Relaxed point defects in KBa3ZnTa3N8 (P21/c)

Each is one defect in a periodic cell, named by the atoms that it adds and removes. Nearby atoms may have rearranged, and its site needn't be the most stable one. Unless it was free, the lattice is the bulk crystal's, which may come from another functional.

One interstitial Ta atom (Ba24K8N64Ta25Zn8, charge +5), loosely relaxed in r2SCAN:
129
Lattice="11.8592 0 0.001 0 11.9212 0 -0.2414 0 16.3683" pbc="T T T"
N 9.824 3.751 0.327
N 5.651 8.923 0.299
N 3.582 3.875 0.45
N 11.562 8.631 0.513
Zn 11.798 3.893 0.597
Ba 10.415 11.029 0.633
Ba 4.333 11.097 0.66
Zn 7.944 3.417 1.033
Ba 4.654 6.552 1.003
Ta 7.334 8.955 1.125
Ba 10.083 6.476 1.165
Ta 1.419 8.943 1.188
N 7.789 10.87 1.376
N 1.577 10.952 1.373
N 7.129 5.113 1.744
N 0.805 5.05 1.841
Ta 2.379 3.812 1.922
N 1.74 2.059 2.334
N 7.857 1.863 2.378
Ba 5.397 2.987 2.701
Ta 7.376 0.077 2.895
Ta 1.299 0.2 2.898
N 1.692 7.996 2.944
N 7.322 7.956 2.869
N 5.411 0.095 3.044
Ba 10.333 2.978 3.101
N 11.255 0.176 3.228
Ta 7.469 6.065 3.334
N 3.124 5.018 3.431
Ta 1.45 6.175 3.378
K 9.963 9.034 3.539
K 4.298 9.069 3.47
N 9.314 5.599 3.847
N 2.387 11.694 4.433
N 8.312 11.361 4.516
Ta 4.338 0.161 4.705
N 6.162 5.483 4.704
Ta 10.147 0.073 4.885
N 0.476 6.026 5
K 1.757 2.844 5.147
K 7.497 2.937 5.148
Ta 4.292 5.768 5.14
N 4.618 1.975 5.297
Ta 10.387 6.065 5.429
N 10.011 1.897 5.51
N 4.024 7.544 5.689
Ba 1.052 8.88 5.67
Ba 7.079 8.945 5.674
N 5.043 10.851 5.934
N 10.009 7.772 6.065
N 10.987 10.888 6.133
N 3.961 4.773 6.756
N 10.132 4.87 6.946
Zn 4.136 9.362 6.877
Ta 4.491 2.86 7.065
Ba 1.355 0.173 7.208
Ba 7.254 0.308 7.22
Ta 10.371 2.89 7.18
Zn 10.089 9.446 7.157
Ba 1.357 5.066 7.626
Ba 7.396 5.116 7.589
N 0.295 2.681 7.72
N 6.186 2.852 7.853
N 2.467 9.551 7.939
N 8.371 9.805 8.074
N 3.292 2.038 8.299
N 5.449 9.106 8.394
N 9.222 2.239 8.539
Ba 4.19 6.845 8.735
N 11.383 9.225 8.742
Ba 10.211 6.878 8.957
Zn 1.586 2.441 9.307
Ta 1.29 8.996 9.348
Ta 7.11 9.009 9.265
Ba 4.285 11.5 9.341
Ba 10.246 11.651 9.346
Zn 7.484 2.526 9.441
N 7.457 7.064 9.44
N 1.5 7.037 9.587
N 0.741 0.87 10.16
N 6.61 0.904 10.209
N 1.649 4.132 10.387
N 7.446 4.238 10.453
Ba 4.597 3.058 10.613
Ba 10.586 2.986 10.825
Ta 7.086 5.981 11.026
Ta 1.228 5.826 11.092
N 7.038 9.848 11.066
N 1.677 9.951 11.05
N 5.138 6.054 11.341
N 11.144 5.793 11.408
K 4.178 8.862 11.629
K 9.782 8.918 11.607
Ta 7.311 11.699 11.556
Ta 1.547 11.822 11.553
N 9.233 0.165 11.867
N 3.367 0.612 11.906
N 8.186 6.581 12.579
N 2.284 6.268 12.724
K 7.203 2.842 12.83
K 1.822 2.961 12.893
Ta 4.178 5.827 13.027
Ta 9.939 5.786 12.963
N 0.434 11.907 13.185
N 6.307 11.878 13.252
N 9.587 3.909 13.416
Ta 4.366 0.02 13.499
Ta 10.35 11.781 13.458
N 4.398 3.967 13.608
Ba 1.069 9.15 13.722
Ba 6.915 8.973 13.849
N 10.107 10.057 14.145
N 3.814 10.241 14.079
N 4.885 6.928 14.409
N 10.668 6.682 14.465
N 9.95 1.075 14.964
Ta 10.251 3.011 14.992
N 4.084 1.205 15.084
Zn 4.044 8.589 15.133
N 0.293 3.298 15.235
Ba 7.262 5.638 15.152
Ba 1.253 5.956 15.181
Zn 10.054 8.408 15.206
Ta 4.51 3.093 15.339
Ba 1.35 0.934 15.601
Ba 7.276 0.722 15.654
N 6.284 3.15 15.939
N 8.3 8.232 16.212
N 2.418 8.328 16.273

One interstitial Ta atom (Ba24K8N64Ta25Zn8, charge +4, atomic moments summing to 0.7 μB), loosely relaxed in r2SCAN:
129
Lattice="11.8592 0 0.001 0 11.9212 0 -0.2414 0 16.3683" pbc="T T T"
N 9.814 3.744 0.326
N 5.651 8.906 0.321
N 3.566 3.858 0.425
N 11.568 8.63 0.496
Zn 11.822 3.874 0.577
Ba 10.409 11.012 0.629
Ba 4.33 11.092 0.663
Zn 7.933 3.417 1.046
Ba 4.625 6.529 1.024
Ta 7.338 8.942 1.145
Ba 10.13 6.463 1.216
Ta 1.424 8.931 1.186
N 1.578 10.943 1.366
N 7.784 10.861 1.389
N 7.123 5.126 1.741
N 0.756 5.079 1.822
Ta 2.356 3.785 1.908
N 1.677 2.031 2.309
N 7.863 1.856 2.375
Ba 5.378 3.047 2.758
Ta 7.371 0.082 2.899
Ta 1.284 0.182 2.893
N 1.71 7.998 2.939
N 7.331 7.961 2.899
N 5.404 0.097 3.043
Ba 10.369 2.963 3.07
N 11.237 0.137 3.224
Ta 7.468 6.061 3.339
N 3.147 5.025 3.443
Ta 1.452 6.159 3.361
K 9.965 9.038 3.546
K 4.291 9.061 3.475
N 9.298 5.564 3.873
N 2.383 11.688 4.432
N 8.302 11.374 4.531
Ta 4.332 0.161 4.701
N 6.151 5.473 4.693
Ta 10.144 0.07 4.887
N 0.485 6.025 5.007
K 1.78 2.87 5.113
K 7.529 2.93 5.133
Ta 4.28 5.798 5.134
N 4.612 1.968 5.31
Ta 10.4 6.056 5.428
N 10.039 1.901 5.5
N 4.098 7.576 5.738
Ba 1.066 8.866 5.653
Ba 7.061 8.926 5.675
N 5.043 10.858 5.936
N 10.009 7.764 6.065
N 10.99 10.884 6.135
N 3.947 4.78 6.741
Zn 4.14 9.368 6.88
N 10.145 4.867 6.955
Ta 4.488 2.875 7.062
Ba 1.367 0.177 7.18
Ba 7.234 0.3 7.21
Ta 10.381 2.887 7.176
Zn 10.092 9.44 7.153
Ba 1.356 5.063 7.618
Ba 7.392 5.13 7.554
N 0.303 2.671 7.721
N 6.19 2.868 7.843
N 2.461 9.56 7.941
N 8.371 9.807 8.071
N 3.297 2.051 8.304
N 5.44 9.151 8.427
N 9.228 2.232 8.533
Ba 4.198 6.863 8.709
N 11.376 9.218 8.751
Ba 10.203 6.871 8.953
Zn 1.586 2.436 9.31
Ta 1.288 8.996 9.35
Ta 7.111 9.023 9.272
Ba 10.251 11.653 9.335
Zn 7.488 2.536 9.423
N 7.435 7.069 9.419
Ba 4.269 11.509 9.352
N 1.505 7.036 9.584
N 0.743 0.871 10.178
N 6.616 0.913 10.209
N 1.65 4.131 10.388
N 7.452 4.245 10.44
Ba 4.603 3.069 10.606
Ba 10.576 2.987 10.831
Ta 7.08 5.987 11.012
Ta 1.228 5.825 11.09
N 1.668 9.943 11.06
N 7.064 9.856 11.076
N 5.134 6.044 11.332
N 11.143 5.787 11.403
K 4.176 8.857 11.632
K 9.801 8.926 11.606
Ta 7.324 11.711 11.558
Ta 1.546 11.814 11.567
N 9.247 0.176 11.863
N 3.37 0.599 11.913
N 8.184 6.602 12.556
N 2.286 6.27 12.721
K 7.169 2.855 12.831
K 1.829 2.951 12.882
Ta 4.18 5.822 13.026
Ta 9.926 5.79 12.952
N 0.442 11.897 13.204
N 6.321 11.887 13.255
N 9.535 3.924 13.411
Ta 4.377 0.015 13.505
Ta 10.353 11.78 13.463
N 4.39 3.96 13.598
Ba 1.071 9.148 13.759
Ba 6.927 8.981 13.857
N 10.095 10.054 14.145
N 3.846 10.229 14.082
N 4.9 6.924 14.399
N 10.657 6.681 14.455
N 9.943 1.073 14.962
Ta 10.222 3.021 14.981
N 4.089 1.197 15.086
Zn 4.062 8.576 15.142
N 0.255 3.315 15.164
Ba 7.287 5.649 15.18
Ba 1.246 5.938 15.189
Zn 10.049 8.398 15.216
Ta 4.51 3.093 15.338
Ba 1.349 0.984 15.629
Ba 7.277 0.733 15.677
N 6.286 3.158 15.932
N 8.306 8.229 16.23
N 2.425 8.323 16.265

N in place of one K atom (Ba24K7N65Ta24Zn8, charge -2), loosely relaxed in r2SCAN:
128
Lattice="11.8592 0 0.001 0 11.9212 0 -0.2414 0 16.3683" pbc="T T T"
N 3.344 3.778 0.071
N 9.298 3.69 0.228
N 11.44 8.593 0.502
N 5.494 8.685 0.535
Ba 4.286 11.001 0.584
Ba 10.332 10.964 0.603
Ba 4.507 6.205 1.038
Ba 10.429 6.141 1.1
Ta 1.351 8.818 1.105
Ta 7.267 8.844 1.14
Zn 1.712 3.533 1.152
Zn 7.601 3.54 1.222
N 1.586 10.798 1.228
N 7.615 10.814 1.252
N 1.711 1.789 2.162
N 7.562 1.781 2.229
N 0.811 4.949 2.184
N 6.752 5.028 2.191
Ba 4.734 2.897 2.458
Ba 10.688 2.86 2.495
Ta 7.228 0.028 2.81
Ta 1.297 0.057 2.764
N 1.6 7.956 2.878
N 7.415 8.038 2.951
N 11.211 0.038 3.077
N 5.277 11.872 3.075
Ta 1.65 6.094 3.433
K 4.19 8.967 3.378
Ta 7.549 6.167 3.468
K 10.023 8.982 3.451
N 3.534 5.546 3.701
N 9.447 5.677 3.755
N 2.342 11.502 4.385
N 8.298 11.485 4.417
Ta 4.204 0.164 4.71
Ta 10.159 0.165 4.742
K 1.645 2.999 4.673
K 7.574 3.046 4.676
N 4.264 2.059 5.149
N 0.629 6.036 5.119
N 6.52 6.038 5.138
N 10.174 2.059 5.194
Ta 4.557 6.05 5.331
Ta 10.528 6.085 5.376
Ba 1.08 8.868 5.592
Ba 6.973 8.913 5.676
N 4.148 7.792 5.919
N 10.191 7.811 6.037
N 10.916 11.038 6.12
N 4.937 11.069 6.123
N 4.195 4.89 6.869
N 10.199 4.894 6.892
Ba 1.422 0.222 7.032
Ba 7.36 0.321 7.002
Ta 4.419 2.899 6.959
Ta 10.36 2.906 6.998
Zn 4.093 9.513 7.005
Zn 10.103 9.515 7.152
Ba 7.397 4.923 7.536
Ba 1.45 4.914 7.57
N 0.202 2.554 7.727
N 6.101 2.603 7.715
N 2.349 9.653 7.965
N 8.305 9.833 7.964
N 3.159 2.216 8.207
N 9.015 2.264 8.155
N 5.375 9.287 8.613
Ba 4.149 6.977 8.754
Ba 10.216 6.812 8.907
N 11.253 9.301 8.851
Ba 4.41 11.777 9.223
Ba 10.327 0.056 9.266
Zn 1.485 2.405 9.296
N 7.399 7.077 9.29
Ta 7.13 9.06 9.253
Zn 7.423 2.476 9.351
Ta 1.187 9.016 9.352
N 1.364 7.02 9.457
N 0.908 0.763 10.207
N 6.71 0.888 10.272
N 7.217 4.242 10.291
N 1.724 4.121 10.402
Ba 4.407 3.162 10.718
Ta 7.023 6.006 10.893
Ta 1.24 5.843 11.033
N 1.573 9.776 11.144
N 7.265 9.806 11.087
N 5.102 6.182 11.243
N 11.189 5.69 11.409
K 4.178 8.998 11.588
K 9.923 8.965 11.557
Ta 1.614 11.654 11.613
Ta 7.45 11.67 11.582
N 9.364 0.183 11.857
N 3.486 0.313 11.876
Ba 11.581 2.817 11.95
N 8.192 6.581 12.399
K 7.299 2.819 12.63
N 2.287 6.431 12.608
Ta 9.912 5.787 12.914
Ta 4.167 5.903 12.938
N 0.425 11.799 13.19
N 6.47 11.843 13.276
N 4.423 4.026 13.4
N 9.461 4.008 13.545
Ta 10.341 11.741 13.521
Ta 4.515 11.847 13.52
Ba 0.942 8.916 13.812
Ba 6.929 8.953 13.835
N 9.985 10.022 14.183
N 4.091 10.146 14.179
N 10.69 6.768 14.33
N 4.957 6.938 14.311
N 0.311 3.212 14.474
N 4.2 1.131 15.035
N 9.926 1.077 14.992
Ta 10.163 3.049 15.139
Ba 7.294 5.529 15.092
Ba 1.287 5.585 15.082
Ta 4.37 3.116 15.167
Zn 4.038 8.436 15.216
Zn 9.924 8.329 15.262
Ba 1.398 1.128 15.505
Ba 7.245 1.01 15.748
N 0.096 3.395 15.934
N 6.027 3.338 16.014
N 2.291 8.152 16.133
N 8.175 8.043 16.205

N in place of one K atom (Ba24K7N65Ta24Zn8, charge -4), loosely relaxed in r2SCAN:
128
Lattice="11.8592 0 0.001 0 11.9212 0 -0.2414 0 16.3683" pbc="T T T"
N 3.241 3.813 0.053
N 9.068 3.516 0.229
N 11.393 8.67 0.604
Ba 4.235 11.082 0.573
N 5.409 8.683 0.655
Ba 10.369 11.07 0.655
Ba 10.7 6.053 0.926
Ba 4.209 6.28 1.066
Ta 1.348 8.862 1.116
Zn 1.61 3.534 1.171
Ta 7.208 8.828 1.186
N 7.605 10.804 1.232
N 1.612 10.815 1.32
Zn 7.472 3.487 1.351
N 6.687 5.119 2.115
N 1.854 1.834 2.232
N 7.542 1.75 2.334
N 0.85 4.91 2.391
Ba 4.609 2.931 2.453
Ba 10.587 2.949 2.548
Ta 1.342 0.128 2.809
N 1.714 7.924 2.828
Ta 7.208 11.896 2.826
N 7.376 8.084 3.019
N 11.242 0.174 3.092
N 5.265 11.799 3.116
Ta 7.555 6.191 3.411
K 10.009 8.945 3.353
K 4.249 9.01 3.424
N 9.476 5.718 3.637
Ta 1.675 6.117 3.55
N 3.539 5.521 3.819
N 8.311 11.346 4.378
N 2.36 11.568 4.449
Ta 10.118 0.154 4.716
K 1.689 2.977 4.721
K 7.378 3.063 4.721
Ta 4.244 0.199 4.762
N 6.587 5.983 5.115
N 9.928 2.027 5.195
N 4.391 2.103 5.17
N 0.589 6.198 5.186
Ta 10.476 6.14 5.316
Ta 4.633 6.058 5.387
Ba 1.057 8.933 5.596
Ba 7.043 8.902 5.696
N 4.285 7.813 5.976
N 10.053 7.847 5.982
N 10.918 11.052 6.092
N 4.953 11.115 6.192
N 10.163 4.912 6.799
Ta 10.297 2.918 6.937
N 4.278 4.922 6.937
Ba 1.451 0.173 7.039
Ba 7.401 0.387 7.001
Ta 4.436 2.924 7.008
Zn 4.174 9.529 7.098
Zn 10.064 9.542 7.113
Ba 1.469 4.898 7.494
N 0.163 2.489 7.552
Ba 7.415 4.925 7.601
N 6.089 2.581 7.802
N 2.364 9.638 7.921
N 8.306 9.921 7.982
N 3.072 2.214 8.113
N 9.02 2.325 8.178
N 5.38 9.318 8.745
Ba 10.239 6.809 8.827
N 11.266 9.3 8.758
Ba 4.2 6.945 8.853
Ba 10.302 0.041 9.216
Zn 1.355 2.359 9.155
Ba 4.512 0.085 9.263
N 1.356 7.019 9.341
N 7.55 7.158 9.328
Ta 1.194 9.009 9.293
Ta 7.174 9.117 9.302
Zn 7.41 2.529 9.428
N 6.948 0.766 10.144
N 1.363 4.153 10.125
N 0.916 0.738 10.213
N 7.525 4.317 10.328
Ta 1.183 5.856 10.911
Ta 7.207 6.063 10.936
N 1.535 9.7 11.114
N 7.382 9.784 11.156
N 5.316 6.325 11.265
N 11.19 5.956 11.516
K 10.028 8.955 11.522
Ba 11.194 2.815 11.643
Ba 3.217 2.869 11.642
K 4.2 9.066 11.577
Ta 1.547 11.564 11.632
Ta 7.564 11.661 11.587
N 9.469 0.168 11.845
N 3.457 0.082 11.898
N 2.466 6.233 12.374
K 7.22 2.952 12.639
N 8.194 6.608 12.581
Ta 4.351 5.952 12.906
Ta 9.945 5.883 13.048
N 6.526 0.051 13.231
N 1.298 2.861 13.225
N 0.4 11.447 13.254
Ta 10.341 11.643 13.549
Ta 4.581 11.83 13.514
N 4.698 4.147 13.564
N 9.714 4.058 13.675
Ba 0.875 8.7 13.825
Ba 6.984 8.968 13.847
N 9.764 9.999 14.244
N 4.953 7.047 14.308
N 4.304 10.152 14.259
N 10.726 6.839 14.478
Ba 1.233 4.987 14.588
N 10.067 1.048 14.982
N 4.155 1.148 14.953
Ba 1.304 1.265 15.198
Ta 4.333 3.113 15.229
Ta 10.112 3.015 15.319
Ba 7.161 5.515 15.281
Zn 4.06 8.482 15.275
Zn 9.839 8.379 15.388
Ba 7.259 0.996 15.764
N 2.255 8.217 16.105
N 5.891 3.206 16.226
N -0.166 3.372 16.262
N 8.091 7.949 16.275

N in place of one K atom (Ba24K7N65Ta24Zn8, charge -1, atomic moments summing to 0.6 μB), loosely relaxed in r2SCAN:
128
Lattice="11.8592 0 0.001 0 11.9212 0 -0.2414 0 16.3683" pbc="T T T"
N 3.331 3.766 0.04
N 9.316 3.714 0.229
N 11.453 8.602 0.482
N 5.508 8.651 0.537
Ba 4.326 10.964 0.607
Ba 10.306 10.957 0.6
Zn 1.724 3.557 1.148
Ba 4.545 6.184 1.055
Ba 10.356 6.217 1.14
Ta 1.35 8.831 1.112
Ta 7.282 8.833 1.138
Zn 7.609 3.534 1.217
N 1.589 10.818 1.211
N 7.591 10.806 1.261
N 1.632 1.819 2.112
N 0.804 5.01 2.084
N 7.574 1.781 2.225
N 6.761 5.01 2.204
Ba 4.753 2.89 2.449
Ba 10.663 2.902 2.56
Ta 1.275 0.08 2.744
Ta 7.23 0.031 2.817
N 1.561 7.987 2.902
N 7.491 8.009 2.933
N 11.195 0.033 3.071
N 5.279 11.883 3.072
Ta 1.633 6.108 3.395
K 4.161 8.972 3.399
Ta 7.554 6.144 3.485
K 10.056 9.002 3.493
N 3.518 5.577 3.674
N 9.435 5.609 3.781
N 8.289 11.487 4.43
N 2.334 11.565 4.364
Ta 4.208 0.184 4.706
Ta 10.155 0.16 4.746
K 1.667 3.001 4.681
K 7.557 3.026 4.699
N 4.297 2.078 5.139
N 0.624 5.991 5.081
N 6.502 6.06 5.141
N 10.17 2.05 5.212
Ta 4.537 6.057 5.324
Ta 10.53 6.052 5.379
Ba 1.082 8.841 5.624
Ba 6.971 8.919 5.669
N 4.133 7.794 5.923
N 10.21 7.787 6.032
N 10.919 11.021 6.112
N 4.918 11.078 6.124
N 4.188 4.891 6.858
N 10.222 4.885 6.915
Ba 1.419 0.213 7.019
Ba 7.347 0.322 7.013
Ta 4.421 2.904 6.958
Ta 10.362 2.896 7.017
Zn 4.096 9.513 7.011
Zn 10.104 9.494 7.138
Ba 7.414 4.933 7.539
Ba 1.457 4.911 7.574
N 0.207 2.54 7.729
N 6.1 2.618 7.729
N 2.368 9.656 8
N 8.312 9.821 7.954
N 3.16 2.214 8.198
N 9.025 2.249 8.182
N 5.388 9.289 8.606
Ba 4.143 6.975 8.753
N 11.271 9.281 8.825
Ba 10.205 6.806 8.909
Ba 4.405 11.771 9.22
Ba 10.323 11.917 9.245
Zn 1.497 2.394 9.281
N 7.4 7.074 9.3
Ta 7.141 9.055 9.252
Zn 7.429 2.475 9.36
Ta 1.195 9.016 9.373
N 1.368 7.02 9.487
N 0.88 0.787 10.224
N 6.706 0.891 10.283
N 7.224 4.238 10.307
N 1.695 4.106 10.403
Ba 4.406 3.155 10.7
Ta 7.027 6.003 10.901
Ta 1.247 5.827 11.051
N 7.292 9.813 11.082
N 5.103 6.189 11.243
N 1.528 9.8 11.171
N 11.187 5.675 11.417
K 9.945 8.971 11.547
K 4.154 8.99 11.575
Ta 1.601 11.684 11.624
Ta 7.456 11.672 11.585
Ba 11.435 2.813 11.8
N 9.371 0.204 11.857
N 3.488 0.301 11.873
N 8.189 6.589 12.415
K 7.286 2.822 12.647
N 2.287 6.407 12.638
Ta 9.915 5.799 12.919
Ta 4.174 5.887 12.934
N 0.432 11.873 13.217
N 6.467 11.815 13.28
N 4.469 4.015 13.388
Ta 4.513 11.831 13.516
Ta 10.348 11.764 13.517
N 9.467 4.012 13.553
Ba 6.924 8.945 13.819
Ba 0.953 8.966 13.819
N 10.025 10.035 14.163
N 4.067 10.134 14.181
N 10.72 6.764 14.335
N 4.95 6.919 14.317
N 0.305 3.222 14.486
N 4.217 1.124 15.033
N 9.887 1.087 14.998
Ta 10.117 3.034 15.139
Ba 7.285 5.531 15.073
Ba 1.333 5.682 15.127
Ta 4.38 3.115 15.156
Zn 9.942 8.337 15.233
Zn 4.047 8.42 15.22
Ba 1.476 1.044 15.55
Ba 7.216 0.979 15.755
N 0.12 3.362 15.829
N 6.031 3.336 16.021
N 2.304 8.148 16.158
N 8.194 8.068 16.183

N in place of one K atom (Ba24K7N65Ta24Zn8, charge -3, atomic moments summing to 0.7 μB), loosely relaxed in r2SCAN:
128
Lattice="11.8592 0 0.001 0 11.9212 0 -0.2414 0 16.3683" pbc="T T T"
N 3.286 3.818 0.088
N 9.143 3.561 0.221
N 11.399 8.647 0.611
N 5.411 8.679 0.629
Ba 4.293 11.083 0.585
Ba 10.351 11.026 0.65
Ba 10.646 6.055 0.963
Ba 4.258 6.291 1.118
Ta 1.358 8.834 1.098
Zn 1.619 3.557 1.157
Ta 7.208 8.825 1.177
N 7.589 10.801 1.23
Zn 7.527 3.482 1.324
N 1.635 10.801 1.261
N 6.705 5.095 2.104
N 1.776 1.821 2.165
N 7.619 1.752 2.319
N 0.839 4.914 2.362
Ba 4.659 2.95 2.47
Ba 10.615 2.895 2.54
Ta 1.341 0.102 2.766
N 1.733 7.924 2.826
Ta 7.236 11.908 2.823
N 7.372 8.063 3.003
N 11.249 0.114 3.089
N 5.292 11.859 3.109
Ta 7.553 6.172 3.412
K 10.011 8.931 3.369
Ta 1.673 6.11 3.536
K 4.244 9.033 3.454
N 9.47 5.698 3.643
N 3.531 5.507 3.829
N 8.321 11.335 4.382
N 2.38 11.584 4.405
Ta 10.133 0.127 4.721
K 1.701 2.97 4.692
K 7.419 3.059 4.721
Ta 4.257 0.214 4.755
N 6.58 5.964 5.111
N 9.952 2.002 5.199
N 4.378 2.111 5.199
N 0.588 6.188 5.171
Ta 10.477 6.116 5.318
Ta 4.629 6.048 5.396
Ba 1.058 8.919 5.602
Ba 7.044 8.889 5.697
N 4.294 7.806 5.986
N 10.045 7.819 5.986
N 10.935 11.031 6.101
N 4.955 11.108 6.175
N 10.174 4.884 6.8
Ta 10.322 2.891 6.943
Ba 1.491 0.177 7.006
Ba 7.405 0.379 7.005
Ta 4.451 2.926 7.039
N 4.284 4.92 6.955
Zn 4.181 9.534 7.105
Zn 10.063 9.518 7.1
N 0.202 2.481 7.525
Ba 1.469 4.903 7.495
Ba 7.427 4.931 7.603
N 6.12 2.592 7.812
N 2.367 9.639 7.924
N 8.314 9.913 7.983
N 3.099 2.223 8.17
N 9.081 2.291 8.225
N 11.271 9.278 8.742
Ba 10.228 6.814 8.815
N 5.385 9.333 8.753
Ba 4.216 6.947 8.859
Zn 1.349 2.352 9.151
Ba 10.316 11.886 9.219
Ba 4.532 0.088 9.297
N 1.368 7.007 9.346
N 7.54 7.161 9.337
Ta 1.194 8.995 9.287
Ta 7.178 9.123 9.309
Zn 7.449 2.534 9.431
N 1.265 4.142 10.138
N 6.945 0.802 10.191
N 0.868 0.803 10.287
N 7.628 4.319 10.347
Ta 1.14 5.854 10.914
Ta 7.232 6.059 10.944
N 1.5 9.71 11.107
N 7.403 9.809 11.155
N 5.33 6.261 11.255
Ba 10.921 2.907 11.41
N 11.137 5.982 11.487
K 10.019 8.946 11.532
K 4.186 9.06 11.576
Ta 1.525 11.569 11.642
Ta 7.57 11.68 11.614
Ba 3.021 2.882 11.73
N 3.428 0.116 11.907
N 9.476 0.209 11.877
N 2.451 6.179 12.361
K 7.106 2.954 12.631
N 8.192 6.644 12.591
Ta 4.34 5.925 12.888
Ta 9.931 5.885 13.046
N 6.499 0.028 13.25
N 1.083 2.973 13.285
N 0.445 11.472 13.297
Ta 4.55 11.825 13.523
N 9.639 4.041 13.605
N 4.637 4.114 13.553
Ta 10.38 11.676 13.565
Ba 0.858 8.77 13.821
Ba 6.962 8.974 13.853
N 9.816 10.017 14.244
N 4.93 7.032 14.285
N 4.251 10.146 14.258
N 10.741 6.811 14.484
Ba 1.306 5.22 14.717
N 4.102 1.16 14.945
N 10.109 1.069 15.01
Ta 4.358 3.109 15.248
Ba 1.298 1.225 15.337
Ta 10.139 3.053 15.262
Ba 7.178 5.528 15.266
Zn 4.025 8.459 15.267
Zn 9.86 8.368 15.366
Ba 7.315 0.989 15.747
N -0.089 3.429 16.119
N 2.22 8.116 16.078
N 5.953 3.186 16.19
N 8.106 7.975 16.261

N in place of one Ba atom (Ba23K8N65Ta24Zn8, charge +1), loosely relaxed in r2SCAN:
128
Lattice="11.8592 0 0.001 0 11.9212 0 -0.2414 0 16.3683" pbc="T T T"
N 9.176 3.717 0.053
N 3.307 3.671 0.15
N 5.238 8.665 0.592
Ba 10.145 11.111 0.73
Ba 4.306 11.155 0.747
Ba 3.957 6.216 0.915
N 11.058 8.655 1.045
Zn 1.617 3.48 1.124
Ba 10.603 5.929 1.145
Ta 1.039 8.729 1.052
Ta 7.091 8.817 1.131
N 1.51 10.648 1.082
Zn 7.565 3.47 1.225
N 7.405 10.779 1.291
N 6.675 5.083 1.986
N 1.78 1.61 2.102
N 7.838 1.751 2.218
N 0.808 4.728 2.422
Ba 10.637 2.725 2.455
Ba 4.658 3.016 2.565
N 1.727 7.769 2.592
Ta 1.321 11.827 2.705
Ta 7.261 0.075 2.845
N 7.273 8.044 2.927
N 5.332 0.254 3.117
N 11.26 11.911 3.106
Ta 7.465 6.147 3.343
K 4.193 8.876 3.425
Ta 1.621 6.021 3.506
K 9.844 8.968 3.482
N 9.373 5.679 3.65
N 3.462 5.424 3.81
N 2.432 11.278 4.249
N 8.338 11.436 4.416
K 1.521 2.909 4.623
Ta 4.207 0.11 4.725
K 7.69 3.088 4.696
Ta 10.197 0.12 4.762
N 6.502 5.902 5.044
N 0.537 6.2 5.123
N 10.233 2 5.242
Ta 10.426 6.089 5.304
N 3.995 1.922 5.399
Ta 4.563 5.959 5.378
Ba 1.077 8.951 5.569
Ba 6.988 8.803 5.689
N 4.186 7.7 5.974
N 9.99 7.773 6.001
N 5.036 10.938 6.022
N 10.984 11.012 6.134
N 10.134 4.852 6.795
Ba 7.344 0.252 6.966
Ba 1.493 0.364 6.986
Ta 10.425 2.889 7.017
N 4.261 4.829 6.951
Zn 4.151 9.436 7.003
Zn 10.082 9.495 7.045
Ta 4.457 2.846 7.102
Ba 1.505 5.042 7.471
Ba 7.432 4.955 7.564
N 6.245 2.594 7.661
N 0.327 2.716 7.663
N 2.391 9.796 7.864
N 8.353 9.793 7.99
N 9.231 2.217 8.347
N 3.329 2.181 8.485
N 5.429 9.177 8.623
N 11.341 9.274 8.696
Ba 10.26 6.883 8.764
Ba 4.27 6.848 8.856
Ta 1.274 9.093 9.243
Zn 7.492 2.429 9.348
Zn 1.564 2.5 9.331
Ta 7.191 9.023 9.283
Ba 4.36 11.642 9.308
Ba 10.259 11.717 9.261
N 1.491 7.102 9.367
N 7.588 7.068 9.492
N 0.678 0.977 10.231
N 6.589 1.023 10.396
N 1.517 4.232 10.37
N 7.692 4.184 10.402
Ba 10.678 3.064 10.79
Ba 4.499 3.015 10.891
Ta 7.294 5.899 11.035
Ta 1.269 5.995 10.962
N 7.317 9.917 11.036
N 1.613 10.005 10.974
N 5.356 5.918 11.267
K 10.036 8.981 11.446
N 11.224 6.18 11.535
K 4.264 8.982 11.583
Ta 7.371 11.761 11.638
Ta 1.509 11.864 11.568
N 9.266 0.305 11.949
N 3.379 0.496 11.927
N 2.488 6.562 12.392
N 8.359 6.386 12.715
K 7.559 2.963 12.88
Ta 4.28 5.941 12.9
Ta 10.182 5.875 13.113
N 0.401 11.769 13.195
N 6.317 11.722 13.308
N 10.243 4.013 13.451
Ba 1.204 9.014 13.525
Ta 10.328 11.738 13.542
Ta 4.358 11.825 13.533
N 4.329 4.112 13.563
Ba 7.25 8.933 13.684
K 1.419 4.285 13.992
N 5.06 7.116 14.162
N 9.966 9.997 14.221
N 3.704 10.155 14.171
N 11.058 6.947 14.707
N 9.973 1.045 15.016
N 4.105 1.085 15.044
N 0.466 6.631 15.093
Zn 4.417 8.644 15.108
Ta 10.214 3.018 15.218
Ta 4.334 3.052 15.249
Ba 7.035 5.623 15.403
Zn 9.922 8.473 15.523
Ba 1.321 0.954 15.597
Ba 7.214 0.932 15.708
N 1.155 7.414 15.87
N -0.04 3.173 16.125
N 5.998 3.176 16.072
N 8.061 8.097 16.191
